Relaxed structures from a DFT study of Hf on Ru's site at the top of the slip by 1/3[-12-10] on (10-10) in Ru (P63/mmc)

They can include metastable forms and reference structures, such as a clean host or a free molecule. Learned potentials proposed many of the starting structures, and made any amorphous part.

A guest at one site (HfRu143), relaxed in r2SCAN with the slip held:
144
Lattice="5.4086 -8.5252 0 5.4086 8.5252 0 0.2704 0 21.2724" pbc="T T T"
Ru 5.408 -5.328 0.714
Ru 2.704 -1.065 0.71
Ru 5.409 -1.066 0.713
Ru 8.113 -1.065 0.711
Ru 2.704 3.197 0.71
Ru 5.409 3.197 0.713
Ru 8.113 3.196 0.711
Ru 5.408 7.459 0.714
Ru 4.056 -3.196 1.489
Ru 6.761 -3.197 1.489
Ru 1.352 1.066 1.488
Ru 4.057 1.066 1.489
Ru 6.76 1.066 1.493
Ru 9.465 1.066 1.495
Ru 4.056 5.328 1.489
Ru 6.761 5.328 1.489
Ru 4.055 -5.326 3.04
Ru 6.76 -5.33 3.042
Ru 1.352 -1.064 3.042
Ru 4.056 -1.065 3.042
Ru 6.762 -1.067 3.039
Ru 9.464 -1.067 3.04
Ru 4.056 3.197 3.042
Ru 6.762 3.198 3.039
Ru 5.408 -7.46 3.827
Ru 2.704 -3.193 3.828
Ru 5.408 -3.198 3.82
Ru 8.112 -3.201 3.828
Ru 2.703 1.066 3.833
Ru 5.412 1.066 3.826
Ru 8.112 1.066 3.822
Ru 5.408 5.329 3.82
Ru 5.406 -5.328 5.389
Ru 2.704 -1.053 5.415
Ru 5.411 -1.067 5.387
Ru 8.112 -1.073 5.399
Ru 2.704 3.184 5.415
Ru 5.411 3.199 5.387
Ru 8.112 3.204 5.399
Ru 5.406 7.459 5.389
Ru 4.058 -3.211 6.176
Ru 6.761 -3.188 6.171
Ru 1.343 1.066 6.182
Ru 4.069 1.066 6.158
Ru 6.76 1.066 6.194
Ru 9.459 1.066 6.181
Ru 4.058 5.342 6.176
Ru 6.761 5.319 6.171
Ru 4.072 -1.115 7.65
Ru 4.072 3.246 7.65
Ru 4.055 -5.316 7.67
Ru 6.745 -5.281 7.657
Ru 1.337 -1.113 7.657
Ru 6.763 -1.083 7.667
Ru 9.463 -1.078 7.67
Ru 6.763 3.214 7.667
Ru 8.116 1.066 8.542
Ru 5.318 -7.46 8.561
Ru 2.697 -3.177 8.565
Ru 5.417 -3.194 8.593
Ru 8.105 -3.217 8.565
Ru 5.483 1.066 8.58
Ru 5.417 5.325 8.593
Hf 2.714 1.066 8.661
Ru 4.341 -5.364 10.235
Ru 7.022 -5.237 10.244
Ru 1.614 -1.157 10.244
Ru 7.024 -1.061 10.227
Ru 4.329 -1.043 10.234
Ru 9.749 -1.03 10.235
Ru 4.329 3.174 10.234
Ru 7.024 3.192 10.227
Ru 5.725 -7.46 11.11
Ru 2.986 -3.209 11.128
Ru 5.655 -3.186 11.139
Ru 8.395 -3.185 11.128
Ru 5.676 1.066 11.134
Ru 8.376 1.066 11.125
Ru 5.655 5.318 11.139
Ru 2.963 1.066 11.218
Ru 5.678 -5.329 12.599
Ru 2.974 -1.083 12.603
Ru 5.68 -1.062 12.606
Ru 8.384 -1.06 12.594
Ru 2.974 3.215 12.603
Ru 5.68 3.193 12.606
Ru 8.384 3.191 12.594
Ru 5.678 7.46 12.599
Ru 4.325 -3.202 13.403
Ru 7.031 -3.191 13.395
Ru 1.617 1.066 13.421
Ru 4.333 1.066 13.422
Ru 7.034 1.066 13.396
Ru 9.737 1.066 13.386
Ru 4.325 5.333 13.403
Ru 7.031 5.323 13.395
Ru 4.326 -5.33 14.968
Ru 7.032 -5.323 14.972
Ru 1.624 -1.07 14.972
Ru 4.326 -1.07 14.974
Ru 7.032 -1.064 14.969
Ru 9.735 -1.064 14.968
Ru 4.326 3.201 14.974
Ru 7.032 3.196 14.969
Ru 5.679 -3.197 15.749
Ru 8.385 1.066 15.748
Ru 5.679 5.329 15.749
Ru 5.68 -7.46 15.751
Ru 2.974 -3.199 15.751
Ru 8.382 -3.195 15.751
Ru 2.974 1.066 15.754
Ru 5.677 1.066 15.75
Ru 5.678 -5.328 17.303
Ru 2.974 -1.066 17.303
Ru 5.68 -1.066 17.302
Ru 8.384 -1.065 17.302
Ru 2.974 3.197 17.303
Ru 5.68 3.197 17.302
Ru 8.384 3.196 17.302
Ru 5.678 7.459 17.303
Ru 4.326 -3.197 18.083
Ru 7.032 -3.196 18.083
Ru 1.621 1.066 18.084
Ru 4.328 1.066 18.084
Ru 7.034 1.066 18.085
Ru 9.734 1.066 18.085
Ru 4.326 5.329 18.083
Ru 7.032 5.327 18.083
Ru 4.328 -5.328 19.646
Ru 7.031 -5.328 19.646
Ru 1.623 -1.066 19.646
Ru 4.327 -1.066 19.646
Ru 7.031 -1.066 19.646
Ru 9.736 -1.066 19.646
Ru 4.327 3.197 19.646
Ru 7.031 3.197 19.646
Ru 5.681 -7.46 20.421
Ru 2.975 -3.197 20.417
Ru 5.679 -3.197 20.42
Ru 8.383 -3.197 20.417
Ru 2.974 1.066 20.418
Ru 5.678 1.066 20.421
Ru 8.383 1.066 20.415
Ru 5.679 5.328 20.42

A guest at one site (HfRu143), relaxed in r2SCAN with the slip held:
144
Lattice="5.4086 -8.5252 0 5.4086 8.5252 0 0.2704 0 21.2724" pbc="T T T"
Ru 5.408 -5.328 0.706
Ru 2.704 -1.066 0.71
Ru 5.409 -1.065 0.709
Ru 8.113 -1.065 0.71
Ru 2.705 3.197 0.707
Ru 5.408 3.197 0.714
Ru 8.112 3.197 0.714
Ru 5.409 7.459 0.709
Ru 4.055 -3.197 1.487
Ru 6.761 -3.197 1.492
Ru 1.352 1.066 1.492
Ru 4.058 1.065 1.486
Ru 6.761 1.066 1.491
Ru 9.464 1.066 1.487
Ru 4.058 5.328 1.486
Ru 6.761 5.328 1.491
Ru 4.062 -5.328 3.043
Ru 1.353 -1.067 3.042
Ru 4.057 -1.066 3.04
Ru 6.762 -1.064 3.042
Ru 9.466 -1.065 3.04
Ru 4.049 3.197 3.043
Ru 6.76 3.197 3.039
Ru 6.76 -5.328 3.054
Ru 5.408 -7.466 3.825
Ru 2.707 -3.201 3.821
Ru 5.408 -3.19 3.825
Ru 8.113 -3.19 3.827
Ru 2.705 1.058 3.827
Ru 5.406 1.069 3.821
Ru 8.115 1.07 3.821
Ru 5.406 5.324 3.821
Ru 5.372 -5.328 5.367
Ru 2.716 -1.085 5.392
Ru 5.403 -1.051 5.389
Ru 8.124 -1.047 5.392
Ru 2.737 3.197 5.363
Ru 5.404 3.197 5.398
Ru 8.11 3.197 5.393
Ru 5.403 7.445 5.389
Ru 4.06 -3.204 6.2
Ru 6.766 -3.16 6.179
Ru 1.357 1.029 6.179
Ru 4.05 1.074 6.193
Ru 6.758 1.069 6.188
Ru 9.469 1.072 6.2
Ru 4.05 5.32 6.193
Ru 6.758 5.325 6.188
Ru 4.071 -1.063 7.647
Ru 9.48 -1.068 7.647
Ru 4.014 -5.328 7.684
Ru 1.361 -1.07 7.662
Ru 6.769 -1.061 7.662
Ru 4.083 3.197 7.68
Ru 6.766 3.197 7.665
Hf 6.724 -5.328 7.779
Ru 5.373 -7.583 8.598
Ru 2.695 -3.165 8.559
Ru 5.373 -3.074 8.598
Ru 8.155 -3.086 8.596
Ru 2.747 0.955 8.596
Ru 8.103 1.034 8.559
Ru 5.412 1.064 8.566
Ru 5.412 5.33 8.566
Ru 4.361 -5.328 10.218
Ru 1.605 -1.06 10.235
Ru 7.013 -1.071 10.235
Ru 9.716 -1.091 10.237
Ru 4.307 -1.04 10.237
Ru 4.327 3.197 10.24
Ru 7.038 3.197 10.224
Ru 7.064 -5.328 10.341
Ru 5.672 -7.448 11.137
Ru 2.98 -3.204 11.116
Ru 5.672 -3.208 11.137
Ru 8.384 -3.207 11.142
Ru 2.976 1.075 11.142
Ru 5.679 1.074 11.125
Ru 8.389 1.073 11.116
Ru 5.679 5.32 11.125
Ru 5.672 -5.328 12.627
Ru 2.971 -1.068 12.594
Ru 5.675 -1.064 12.595
Ru 8.379 -1.063 12.594
Ru 2.991 3.197 12.634
Ru 5.685 3.197 12.603
Ru 8.384 3.197 12.595
Ru 5.675 7.458 12.595
Ru 4.323 -3.196 13.396
Ru 7.03 -3.192 13.402
Ru 1.622 1.061 13.402
Ru 4.33 1.059 13.399
Ru 7.032 1.065 13.391
Ru 9.732 1.065 13.396
Ru 4.33 5.335 13.399
Ru 7.032 5.329 13.391
Ru 4.328 -5.328 14.97
Ru 7.031 -5.328 14.975
Ru 1.621 -1.067 14.966
Ru 4.326 -1.066 14.965
Ru 7.03 -1.064 14.966
Ru 9.735 -1.065 14.965
Ru 4.327 3.197 14.967
Ru 7.034 3.197 14.963
Ru 5.678 -7.461 15.75
Ru 2.975 -3.197 15.749
Ru 5.678 -3.196 15.75
Ru 8.384 -3.195 15.75
Ru 2.975 1.064 15.75
Ru 5.679 1.067 15.749
Ru 8.383 1.066 15.749
Ru 5.679 5.327 15.749
Ru 5.679 -5.328 17.302
Ru 2.974 -1.066 17.301
Ru 5.679 -1.065 17.301
Ru 8.383 -1.065 17.301
Ru 2.975 3.197 17.301
Ru 5.682 3.197 17.306
Ru 8.381 3.197 17.304
Ru 5.679 7.459 17.301
Ru 4.326 -3.197 18.081
Ru 7.031 -3.196 18.08
Ru 1.622 1.064 18.08
Ru 4.328 1.066 18.081
Ru 7.031 1.065 18.078
Ru 9.735 1.066 18.081
Ru 4.328 5.328 18.081
Ru 7.031 5.329 18.078
Ru 4.33 -5.328 19.646
Ru 7.031 -5.328 19.644
Ru 1.623 -1.067 19.641
Ru 4.327 -1.066 19.644
Ru 7.031 -1.065 19.641
Ru 9.736 -1.066 19.644
Ru 4.324 3.197 19.647
Ru 7.031 3.197 19.639
Ru 5.681 -7.46 20.417
Ru 2.976 -3.198 20.42
Ru 5.681 -3.196 20.417
Ru 8.381 -3.196 20.417
Ru 2.973 1.065 20.417
Ru 5.678 1.067 20.42
Ru 8.384 1.067 20.42
Ru 5.678 5.327 20.42

A guest at one site (HfRu143), relaxed in r2SCAN with the slip held:
144
Lattice="5.4086 -8.5252 0 5.4086 8.5252 0 0.2704 0 21.2724" pbc="T T T"
Ru 5.409 -5.328 0.709
Ru 2.704 -1.066 0.709
Ru 5.41 -1.067 0.705
Ru 8.111 -1.067 0.706
Ru 2.704 3.197 0.709
Ru 5.41 3.198 0.705
Ru 8.111 3.198 0.706
Ru 5.409 7.46 0.709
Ru 4.056 -3.197 1.483
Ru 6.761 -3.199 1.492
Ru 1.352 1.066 1.492
Ru 4.061 1.066 1.491
Ru 6.761 1.066 1.484
Ru 9.46 1.066 1.49
Ru 4.056 5.328 1.483
Ru 6.761 5.331 1.492
Ru 4.059 -5.325 3.036
Ru 4.055 -1.069 3.037
Ru 6.761 -1.064 3.043
Ru 9.467 -1.069 3.036
Ru 4.055 3.2 3.037
Ru 6.761 3.196 3.043
Ru 6.76 -5.336 3.051
Ru 1.352 -1.058 3.051
Ru 5.394 -7.46 3.793
Ru 2.702 -3.208 3.814
Ru 5.411 -3.186 3.813
Ru 8.11 -3.186 3.814
Ru 2.719 1.066 3.793
Ru 5.401 1.066 3.828
Ru 8.12 1.066 3.826
Ru 5.411 5.317 3.813
Ru 5.382 -5.281 5.389
Ru 2.731 -1.115 5.392
Ru 5.407 -1.08 5.399
Ru 8.114 -1.08 5.397
Ru 2.731 3.246 5.392
Ru 5.407 3.212 5.399
Ru 8.114 3.211 5.397
Ru 5.382 7.413 5.389
Ru 4.054 -3.2 6.214
Ru 6.759 -3.203 6.192
Ru 4.116 1.066 6.2
Ru 6.76 1.066 6.182
Ru 9.408 1.066 6.201
Ru 4.054 5.331 6.214
Ru 6.759 5.334 6.192
Hf 1.357 1.066 6.262
Ru 4.075 -5.336 7.668
Ru 6.756 -5.25 7.726
Ru 1.347 -1.143 7.726
Ru 4.039 -1.069 7.666
Ru 6.765 -1.061 7.663
Ru 9.483 -1.058 7.668
Ru 4.039 3.2 7.666
Ru 6.765 3.192 7.663
Ru 5.369 -7.46 8.63
Ru 2.708 -3.256 8.575
Ru 5.398 -3.121 8.572
Ru 8.117 -3.137 8.575
Ru 2.757 1.066 8.641
Ru 5.423 1.066 8.562
Ru 8.098 1.066 8.562
Ru 5.398 5.252 8.572
Ru 4.326 -5.308 10.234
Ru 7.03 -1.056 10.229
Ru 9.734 -1.086 10.234
Ru 4.325 -1.049 10.237
Ru 4.325 3.181 10.237
Ru 7.03 3.188 10.229
Ru 7.035 -5.39 10.253
Ru 1.626 -1.004 10.253
Ru 2.967 -3.186 11.123
Ru 5.686 -3.204 11.118
Ru 8.376 -3.207 11.123
Ru 5.674 1.066 11.131
Ru 8.393 1.066 11.123
Ru 5.686 5.336 11.118
Ru 5.667 -7.46 11.16
Ru 2.983 1.066 11.167
Ru 5.675 -5.325 12.602
Ru 2.981 -1.069 12.611
Ru 5.678 -1.068 12.596
Ru 8.382 -1.069 12.594
Ru 2.981 3.201 12.611
Ru 5.678 3.2 12.596
Ru 8.382 3.2 12.594
Ru 5.675 7.456 12.602
Ru 4.328 -3.199 13.39
Ru 7.031 -3.196 13.393
Ru 1.621 1.066 13.4
Ru 4.333 1.066 13.41
Ru 7.031 1.066 13.389
Ru 9.73 1.066 13.403
Ru 4.328 5.33 13.39
Ru 7.031 5.327 13.393
Ru 4.326 -5.328 14.966
Ru 7.03 -5.327 14.968
Ru 1.622 -1.067 14.968
Ru 4.328 -1.067 14.967
Ru 7.031 -1.067 14.965
Ru 9.735 -1.066 14.966
Ru 4.328 3.199 14.967
Ru 7.031 3.198 14.965
Ru 2.975 -3.198 15.746
Ru 5.678 -3.197 15.747
Ru 8.384 -3.196 15.746
Ru 2.975 1.066 15.749
Ru 8.382 1.066 15.749
Ru 5.678 5.328 15.747
Ru 5.678 -7.46 15.75
Ru 5.68 1.066 15.75
Ru 5.678 -5.328 17.299
Ru 2.975 -1.066 17.299
Ru 5.68 -1.066 17.3
Ru 8.383 -1.066 17.298
Ru 2.975 3.198 17.299
Ru 5.68 3.197 17.3
Ru 8.383 3.197 17.298
Ru 5.678 7.459 17.299
Ru 4.327 -3.197 18.079
Ru 7.031 -3.198 18.077
Ru 1.622 1.066 18.079
Ru 4.328 1.066 18.081
Ru 7.031 1.066 18.076
Ru 9.735 1.066 18.08
Ru 4.327 5.328 18.079
Ru 7.031 5.329 18.077
Ru 4.327 -5.328 19.644
Ru 7.031 -5.329 19.642
Ru 1.623 -1.065 19.642
Ru 4.326 -1.066 19.644
Ru 7.031 -1.065 19.643
Ru 9.736 -1.065 19.644
Ru 4.326 3.197 19.644
Ru 7.031 3.197 19.643
Ru 5.679 -7.46 20.413
Ru 2.975 -3.197 20.415
Ru 5.679 -3.198 20.414
Ru 8.383 -3.197 20.415
Ru 2.975 1.066 20.413
Ru 5.677 1.066 20.419
Ru 8.385 1.066 20.42
Ru 5.679 5.329 20.414

A guest at one site (HfRu143), relaxed in r2SCAN with the slip held:
144
Lattice="5.4086 -8.5252 0 5.4086 8.5252 0 0.2704 0 21.2724" pbc="T T T"
Ru 5.352 -5.328 0.705
Ru 2.704 -1.051 0.716
Ru 5.409 -1.066 0.696
Ru 8.113 -1.08 0.716
Hf 2.704 3.197 0.71
Ru 5.465 3.197 0.705
Ru 8.113 3.197 0.725
Ru 5.409 7.459 0.696
Ru 4.055 -3.187 1.5
Ru 6.733 -3.15 1.519
Ru 1.324 1.018 1.519
Ru 4.084 1.019 1.519
Ru 6.762 1.056 1.5
Ru 9.463 1.056 1.5
Ru 6.762 5.338 1.5
Ru 4.084 5.375 1.519
Ru 4.06 -5.328 3.057
Ru 6.741 -5.328 3.101
Ru 1.357 -1.08 3.068
Ru 4.051 -1.079 3.068
Ru 6.766 -1.052 3.068
Ru 9.46 -1.052 3.068
Ru 4.076 3.197 3.101
Ru 6.757 3.197 3.057
Ru 5.408 -7.466 3.849
Ru 2.704 -3.195 3.837
Ru 5.408 -3.191 3.849
Ru 8.113 -3.203 3.827
Ru 2.704 1.072 3.827
Ru 5.409 1.06 3.849
Ru 8.113 1.064 3.837
Ru 5.409 5.334 3.849
Ru 5.403 -5.328 5.415
Ru 2.704 -1.063 5.409
Ru 5.408 -1.066 5.42
Ru 8.113 -1.069 5.409
Ru 2.704 3.197 5.41
Ru 5.414 3.197 5.416
Ru 8.113 3.197 5.414
Ru 5.408 7.46 5.42
Ru 4.054 -3.195 6.214
Ru 6.759 -3.198 6.209
Ru 1.351 1.067 6.209
Ru 4.058 1.067 6.209
Ru 6.763 1.063 6.214
Ru 9.462 1.063 6.214
Ru 4.058 5.327 6.209
Ru 6.763 5.33 6.214
Ru 4.055 -5.328 7.678
Ru 6.762 -5.328 7.684
Ru 1.354 -1.064 7.681
Ru 4.054 -1.063 7.681
Ru 6.763 -1.068 7.681
Ru 9.463 -1.068 7.681
Ru 4.054 3.197 7.684
Ru 6.763 3.197 7.678
Ru 5.408 -7.46 8.566
Ru 2.704 -3.198 8.568
Ru 5.408 -3.197 8.566
Ru 8.113 -3.198 8.57
Ru 2.704 1.066 8.57
Ru 5.409 1.067 8.567
Ru 8.113 1.066 8.568
Ru 5.409 5.327 8.567
Ru 4.327 -5.328 10.234
Ru 7.029 -5.328 10.234
Ru 1.622 -1.065 10.235
Ru 4.328 -1.066 10.234
Ru 7.03 -1.066 10.235
Ru 9.737 -1.065 10.234
Ru 4.329 3.197 10.232
Ru 7.03 3.197 10.235
Ru 5.679 -7.46 11.121
Ru 2.975 -3.196 11.119
Ru 5.679 -3.197 11.121
Ru 8.384 -3.197 11.12
Ru 2.975 1.066 11.12
Ru 5.679 1.066 11.121
Ru 8.383 1.065 11.119
Ru 5.679 5.328 11.121
Ru 5.679 -5.328 12.593
Ru 2.975 -1.065 12.589
Ru 5.679 -1.066 12.594
Ru 8.384 -1.066 12.589
Ru 2.975 3.197 12.59
Ru 5.678 3.197 12.595
Ru 8.383 3.197 12.586
Ru 5.679 7.46 12.594
Ru 4.327 -3.197 13.387
Ru 7.032 -3.196 13.385
Ru 1.624 1.065 13.385
Ru 4.326 1.065 13.385
Ru 7.031 1.066 13.387
Ru 9.735 1.066 13.387
Ru 4.326 5.329 13.385
Ru 7.031 5.328 13.387
Ru 4.327 -5.328 14.96
Ru 7.03 -5.328 14.953
Ru 1.624 -1.066 14.958
Ru 4.326 -1.066 14.959
Ru 7.032 -1.066 14.958
Ru 9.735 -1.065 14.959
Ru 4.328 3.197 14.953
Ru 7.031 3.197 14.959
Ru 5.678 -7.46 15.735
Ru 2.975 -3.197 15.74
Ru 5.678 -3.197 15.735
Ru 8.383 -3.197 15.741
Ru 2.975 1.066 15.741
Ru 5.68 1.066 15.735
Ru 8.383 1.066 15.74
Ru 5.68 5.328 15.735
Ru 5.68 -5.328 17.287
Ru 2.975 -1.07 17.291
Ru 5.679 -1.066 17.288
Ru 8.383 -1.061 17.291
Ru 2.974 3.197 17.296
Ru 5.678 3.197 17.288
Ru 8.383 3.197 17.284
Ru 5.679 7.459 17.288
Ru 4.328 -3.202 18.071
Ru 7.029 -3.188 18.071
Ru 1.62 1.057 18.071
Ru 4.329 1.057 18.071
Ru 7.03 1.07 18.071
Ru 9.736 1.07 18.071
Ru 4.329 5.337 18.071
Ru 7.03 5.324 18.071
Ru 4.332 -5.328 19.642
Ru 6.996 -5.328 19.6
Ru 1.609 -1.086 19.637
Ru 4.34 -1.085 19.637
Ru 7.018 -1.046 19.637
Ru 9.749 -1.046 19.637
Ru 4.362 3.197 19.599
Ru 7.026 3.197 19.641
Ru 5.687 -7.459 20.423
Ru 2.975 -3.197 20.421
Ru 5.687 -3.198 20.423
Ru 8.383 -3.142 20.386
Ru 2.975 1.011 20.386
Ru 5.671 1.067 20.423
Ru 8.383 1.065 20.421
Ru 5.671 5.327 20.423

A guest at one site (HfRu143), relaxed in r2SCAN with the slip held:
144
Lattice="5.4086 -8.5252 0 5.4086 8.5252 0 0.2704 0 21.2724" pbc="T T T"
Ru 2.701 -1.078 0.733
Ru 5.412 -1.054 0.733
Ru 8.109 -1.053 0.733
Ru 5.404 3.197 0.72
Ru 8.118 3.197 0.72
Ru 5.412 7.447 0.733
Ru 5.387 -5.328 0.769
Ru 2.725 3.197 0.769
Ru 4.057 -3.192 1.511
Ru 6.761 -3.202 1.491
Ru 1.352 1.071 1.491
Ru 4.056 1.061 1.512
Ru 6.761 1.064 1.502
Ru 9.465 1.061 1.511
Ru 4.056 5.333 1.512
Ru 6.761 5.33 1.502
Ru 4.05 -5.328 3.06
Ru 6.761 -5.328 3.055
Ru 1.352 -1.062 3.054
Ru 4.057 -1.066 3.064
Ru 6.761 -1.07 3.054
Ru 9.465 -1.065 3.064
Ru 4.063 3.197 3.06
Ru 6.761 3.197 3.064
Ru 5.408 -7.459 3.841
Ru 2.701 -3.195 3.843
Ru 5.408 -3.197 3.841
Ru 8.114 -3.197 3.841
Ru 2.705 1.066 3.841
Ru 5.411 1.064 3.843
Ru 8.11 1.064 3.843
Ru 5.411 5.33 3.843
Ru 5.407 -5.328 5.416
Ru 2.705 -1.065 5.412
Ru 5.408 -1.067 5.412
Ru 8.114 -1.067 5.412
Ru 2.706 3.197 5.416
Ru 5.407 3.197 5.409
Ru 8.114 3.197 5.41
Ru 5.408 7.46 5.412
Ru 4.057 -3.196 6.205
Ru 6.76 -3.197 6.206
Ru 1.352 1.066 6.206
Ru 4.056 1.065 6.204
Ru 6.761 1.066 6.205
Ru 9.466 1.065 6.205
Ru 4.056 5.329 6.204
Ru 6.761 5.328 6.205
Ru 4.056 -5.328 7.677
Ru 6.761 -5.328 7.677
Ru 1.352 -1.065 7.679
Ru 4.057 -1.065 7.678
Ru 6.761 -1.067 7.679
Ru 9.465 -1.066 7.678
Ru 4.058 3.197 7.677
Ru 6.76 3.197 7.68
Ru 5.409 -7.46 8.564
Ru 2.706 -3.197 8.564
Ru 5.409 -3.196 8.564
Ru 8.112 -3.197 8.564
Ru 2.703 1.066 8.564
Ru 5.408 1.067 8.566
Ru 8.114 1.066 8.564
Ru 5.408 5.327 8.566
Ru 4.328 -5.328 10.23
Ru 7.032 -5.328 10.229
Ru 1.622 -1.067 10.227
Ru 4.327 -1.066 10.23
Ru 7.031 -1.064 10.227
Ru 9.735 -1.065 10.23
Ru 4.326 3.197 10.231
Ru 7.031 3.197 10.225
Ru 5.68 -7.461 11.116
Ru 2.973 -3.198 11.117
Ru 5.68 -3.196 11.116
Ru 8.382 -3.195 11.116
Ru 2.974 1.064 11.116
Ru 5.68 1.066 11.117
Ru 8.382 1.067 11.117
Ru 5.68 5.328 11.117
Ru 5.679 -5.328 12.583
Ru 2.974 -1.066 12.589
Ru 5.679 -1.065 12.59
Ru 8.383 -1.065 12.589
Ru 2.975 3.197 12.583
Ru 5.678 3.197 12.592
Ru 8.384 3.197 12.593
Ru 5.679 7.459 12.59
Ru 4.325 -3.197 13.379
Ru 7.031 -3.196 13.386
Ru 1.622 1.065 13.386
Ru 4.328 1.066 13.379
Ru 7.031 1.066 13.385
Ru 9.734 1.066 13.379
Ru 4.328 5.328 13.379
Ru 7.031 5.328 13.385
Ru 4.329 -5.328 14.949
Ru 4.325 3.197 14.949
Ru 7.031 3.197 14.949
Ru 7.031 -5.328 14.96
Ru 1.623 -1.072 14.955
Ru 4.327 -1.065 14.95
Ru 7.031 -1.06 14.955
Ru 9.735 -1.066 14.95
Ru 5.676 -7.469 15.736
Ru 2.976 -3.202 15.736
Ru 5.676 -3.187 15.736
Ru 8.386 -3.187 15.736
Ru 2.977 1.056 15.736
Ru 5.678 1.071 15.736
Ru 8.384 1.07 15.736
Ru 5.678 5.323 15.736
Ru 5.647 -5.328 17.252
Ru 2.988 -1.086 17.29
Ru 5.666 -1.045 17.29
Ru 8.396 -1.045 17.29
Ru 3.007 3.197 17.252
Ru 5.673 3.197 17.294
Ru 8.389 3.197 17.294
Ru 5.666 7.439 17.29
Ru 7.031 -3.143 18.043
Ru 1.623 1.012 18.043
Ru 4.334 -3.198 18.083
Ru 4.319 1.067 18.083
Ru 7.031 1.065 18.08
Ru 9.743 1.066 18.083
Ru 4.319 5.327 18.083
Ru 7.031 5.328 18.08
Ru 4.269 -5.328 19.636
Hf 7.031 -5.328 19.638
Ru 1.623 -1.051 19.646
Ru 4.327 -1.066 19.626
Ru 7.031 -1.081 19.646
Ru 9.735 -1.066 19.626
Ru 4.385 3.197 19.636
Ru 7.031 3.197 19.657
Ru 5.65 -7.506 20.445
Ru 2.972 -3.185 20.424
Ru 5.65 -3.151 20.445
Ru 8.412 -3.151 20.445
Ru 3.003 1.02 20.445
Ru 5.682 1.054 20.424
Ru 8.381 1.054 20.424
Ru 5.682 5.34 20.424
